Relaxed structures: In0.5625Al0.1875Ga0.25As/Al0.1875Ga0.8125As0.0625Sb0.9375 on InP(001)

Each layer is strained to the substrate's lattice, and an alloy is one quasirandom cell.

A superlattice of the two layers (Al8As25Ga25In15Sb23), relaxed in r2SCAN:
96
Lattice="8.3226 0 0 0 8.3226 0 0 0 36.5517" pbc="T T T"
Ga 4.173 4.134 0.708
In 4.178 0.022 0.777
In 8.301 0.025 0.772
In 8.309 4.136 0.752
As 6.123 4.053 2.215
As 2.198 4.153 2.158
As 2.077 8.321 2.303
As 6.241 0.11 2.37
In 6.203 6.197 3.731
In 2.123 2.123 3.803
Al 6.203 2.128 3.758
In 2.128 6.191 3.791
As 8.205 2.201 5.183
As 4.286 2.083 5.305
As 8.3 6.135 5.263
As 4.195 6.244 5.384
Al 4.213 0.015 6.691
In 8.254 0.023 6.675
Ga 4.213 4.15 6.683
Ga 8.263 4.151 6.673
As 2.076 4.148 7.927
As 2.18 0.009 8.027
As 6.237 4.156 8.126
As 6.123 -0.001 8.234
In 2.12 2.116 9.542
Al 6.208 2.11 9.54
In 2.116 6.203 9.539
Ga 6.205 6.202 9.543
As 8.221 2.084 10.908
As 8.213 6.239 10.936
As 4.27 2.197 11.035
As 4.272 6.133 11.06
In 4.223 0.017 12.493
In 8.253 0.016 12.484
Ga 4.226 4.148 12.52
In 8.262 4.146 12.494
As 2.174 4.162 13.872
As 2.074 8.321 13.953
As 6.241 0.103 14.142
As 6.15 4.066 14.06
In 2.102 2.104 15.482
Al 6.222 2.102 15.547
In 2.105 6.218 15.482
In 6.224 6.226 15.546
As 4.24 2.081 17.012
As 8.243 2.107 16.97
As 0.022 6.228 17.064
As 4.145 6.251 17.106
Al 0.004 0.025 18.339
Ga 4.161 0.026 18.423
Ga 4.171 4.144 18.394
Ga 8.312 4.145 18.391
Sb 2.082 4.142 19.942
Sb 2.065 0.026 19.986
Sb 6.261 0.004 19.958
Sb 6.24 4.162 19.965
Ga 6.242 2.081 21.52
Ga 2.083 6.218 21.517
Ga 6.241 6.246 21.516
Ga 2.083 2.112 21.558
Sb 4.18 2.103 23.104
Sb 8.306 2.11 23.098
Sb 4.172 6.221 23.093
Sb 8.313 6.215 23.086
Al 0 0 24.629
Ga 4.158 0 24.627
Ga 4.252 4.162 24.713
Ga 8.237 4.163 24.712
Sb 6.233 0.003 26.194
Sb 2.083 4.163 26.197
As 6.244 4.155 26.175
Sb 2.087 8.321 26.205
Al 6.239 6.125 27.649
Ga 6.238 2.182 27.664
Ga 2.084 2.085 27.76
Ga 2.084 6.237 27.765
Sb 4.183 2.104 29.287
Sb 8.299 2.096 29.285
Sb 4.187 6.218 29.285
Sb 8.297 6.225 29.283
Ga 4.191 8.319 30.831
Ga 0.007 4.164 30.869
Ga 4.156 4.165 30.875
Al 8.303 8.318 30.868
Sb 2.083 4.172 32.438
Sb 6.242 4.163 32.424
Sb 2.113 8.308 32.417
Sb 6.219 8.316 32.458
Ga 2.109 2.079 33.978
Ga 6.22 2.094 33.997
Ga 2.11 6.24 34.034
Ga 6.221 6.224 34.013
Sb 0.009 2.072 35.492
Sb 8.312 6.249 35.543
Sb 4.157 2.143 35.58
Sb 4.181 6.173 35.631
